Relaxed structures from a DFT study of the aqueous oxidation of the Si-Si bond of Si(SiH3)2(OH)-SiH3 (a cluster model of silicon) by H2O2 with H3O⁺; 3 further explicit waters, its parts already together, one-step oxidation

They can include metastable forms and fragments. Learned potentials proposed many of the starting structures.

The reactants' complex (21 H, 7 O and 4 Si atoms, charge +1, singlet), relaxed in B3LYP-D4 in a continuum of water:
32
pbc="F F F"
O -0.781 0.17 -0.072
Si -1.17 -1.467 -0.014
Si 0.581 -2.721 0.941
Si -3.122 -1.784 1.263
Si -1.508 -2.132 -2.242
O 0.274 1.413 -2.139
O 1.507 0.701 -2.328
O -0.487 1.504 2.283
O 2.683 0.341 0.164
O 0.982 3.725 -0.812
O 1.751 2.44 1.251
H -0.695 0.656 0.785
H 1.023 -2.102 2.219
H 1.753 -2.821 0.031
H 0.09 -4.096 1.227
H -4.255 -0.998 0.705
H -2.903 -1.355 2.671
H -3.492 -3.225 1.26
H -0.312 -1.788 -3.06
H -1.71 -3.604 -2.285
H -2.695 -1.464 -2.835
H -0.132 0.955 -1.341
H 1.247 -0.058 -2.885
H -1.185 2.141 2.509
H 2.309 0.368 -0.747
H -0.391 0.933 3.063
H 1.46 3.017 0.443
H 3.647 0.342 0.052
H 0.751 2.972 -1.409
H 1.695 4.209 -1.258
H 2.177 1.587 0.844
H 0.91 2.141 1.716

The products' complex (21 H, 7 O and 4 Si atoms, charge +1, singlet), relaxed in B3LYP-D4 in a continuum of water:
32
pbc="F F F"
O -0.989 -0.238 -1.111
Si 0.476 -1.011 -1.035
Si 1.63 -0.715 -3.072
Si 0.016 -3.251 -0.495
Si 2.509 0.877 0.37
O -1.585 0.538 2.542
O 1.382 -0.339 0.198
O -0.599 2.623 1.438
O -0.831 2.441 -1.309
O 0.471 -0.99 2.814
O -2.934 -0.668 0.736
H -0.982 0.745 -1.26
H 2.931 -1.433 -3.048
H 1.891 0.73 -3.314
H 0.807 -1.247 -4.19
H -0.855 -3.848 -1.54
H -0.669 -3.342 0.822
H 1.288 -4.018 -0.432
H 2.598 1.189 1.812
H 3.817 0.401 -0.139
H 2.081 2.066 -0.401
H -2.186 0.074 1.846
H 0.868 -0.904 1.922
H -1.002 3.451 1.742
H -1.213 1.391 2.1
H -0.704 2.618 0.456
H -0.026 2.734 -1.767
H -1.56 2.914 -1.743
H -0.789 -0.087 2.698
H 0.234 -1.927 2.903
H -3.762 -0.233 0.48
H -2.314 -0.54 -0.024
